Relaxed structures from a DFT study of these cases:
- As in place of one Si atom in the top plane of the Si-terminated Mo3Si(110) surface
- As in place of one Si atom 3.2 Å below the Si-terminated Mo3Si(110) surface

They can include metastable forms, forms that only their symmetry keeps from distorting, and reference structures, such as a clean host or a free molecule. Many lattices were held, and may come from another functional. Learned potentials proposed many of the starting structures, and made any amorphous part.

A slab (1 As, 36 Mo and 15 Si atoms), relaxed in rev-vdW-DF2 with the first 16 atoms held:
52
Lattice="8.4742 0 0 -2.8247 7.9895 0 0 0 23.9" pbc="T T F"
Si 0 0 5.5
Si 4.237 0 5.5
Si -1.412 3.995 5.5
Si 2.825 3.995 5.5
Mo 6.356 1.498 6.365
Mo 0.706 2.497 6.365
Mo 0.706 5.493 6.365
Mo 3.531 6.491 6.365
Mo 2.119 0 7.23
Mo 3.531 1.997 7.23
Mo 4.943 3.995 7.23
Mo -2.119 5.992 7.23
Mo 7.768 0.499 8.095
Mo -0.706 3.495 8.095
Mo 2.119 4.494 8.095
Mo 2.119 7.49 8.095
Si 1.41 2 8.933
Si 5.651 1.996 8.933
Si 0.002 5.991 8.931
Si 4.234 5.994 8.933
Mo 3.512 0.511 9.831
Mo 3.553 3.48 9.835
Mo 6.338 4.508 9.831
Mo -2.101 7.478 9.828
Mo 6.353 0.002 10.676
Mo 7.766 1.998 10.676
Mo 0.707 3.996 10.664
Mo 2.117 5.991 10.664
Mo 2.112 1.5 11.547
Mo 4.939 5.498 11.547
Mo 4.956 2.488 11.555
Mo -0.708 6.493 11.551
Si 4.233 0.002 12.414
Si 8.457 0.011 12.419
Si 2.828 3.992 12.408
Si 7.059 3.997 12.414
Mo 6.42 1.452 13.325
Mo 0.633 2.565 13.269
Mo 0.786 5.436 13.261
Mo 3.442 6.536 13.269
Mo 2.118 0.006 14.104
Mo 3.514 2.004 14.094
Mo 4.93 4.008 14.094
Mo 6.35 5.99 14.104
Mo 7.903 0.404 15.043
Mo -0.763 3.544 15.063
Mo 2.178 4.453 15.08
Mo 2.054 7.528 15.063
Si 1.358 2.041 15.649
Si 0.065 5.946 15.634
Si 4.177 6.029 15.649
As 5.673 1.981 15.795

A slab (1 As, 36 Mo and 15 Si atoms), relaxed in rev-vdW-DF2 with the first 16 atoms held:
52
Lattice="8.4742 0 0 -2.8247 7.9895 0 0 0 23.9" pbc="T T F"
Si 0 0 5.5
Si 4.237 0 5.5
Si -1.412 3.995 5.5
Si 2.825 3.995 5.5
Mo 6.356 1.498 6.365
Mo 0.706 2.497 6.365
Mo 0.706 5.493 6.365
Mo 3.531 6.491 6.365
Mo 2.119 0 7.23
Mo 3.531 1.997 7.23
Mo 4.943 3.995 7.23
Mo -2.119 5.992 7.23
Mo 7.768 0.499 8.095
Mo -0.706 3.495 8.095
Mo 2.119 4.494 8.095
Mo 2.119 7.49 8.095
Si 1.412 1.999 8.931
Si 5.648 1.998 8.932
Si 0.002 5.991 8.929
Si 4.236 5.992 8.931
Mo 3.516 0.516 9.833
Mo 3.548 3.484 9.835
Mo 6.335 4.502 9.833
Mo -2.089 7.469 9.819
Mo 6.339 0.004 10.655
Mo 7.759 2.011 10.655
Mo 0.706 3.997 10.665
Mo 2.116 5.992 10.665
Mo -0.682 6.474 11.546
Mo 2.125 1.511 11.554
Mo 4.943 2.497 11.561
Mo 4.933 5.483 11.554
Si 4.235 0.004 12.421
Si 2.829 3.991 12.422
Si 7.057 3.995 12.421
As -2.823 7.988 12.424
Mo 6.428 1.447 13.287
Mo 0.627 2.572 13.285
Mo 0.796 5.429 13.28
Mo 3.433 6.541 13.285
Mo 3.533 1.997 14.131
Mo 4.944 3.993 14.13
Mo -2.105 5.975 14.136
Mo -0.686 7.982 14.136
Mo 7.817 0.466 15.119
Mo -0.772 3.548 15.097
Mo 2.191 4.444 15.095
Mo 2.048 7.536 15.097
Si 1.348 2.036 15.66
Si 5.711 1.954 15.662
Si 0.067 5.945 15.659
Si 4.18 6.04 15.659
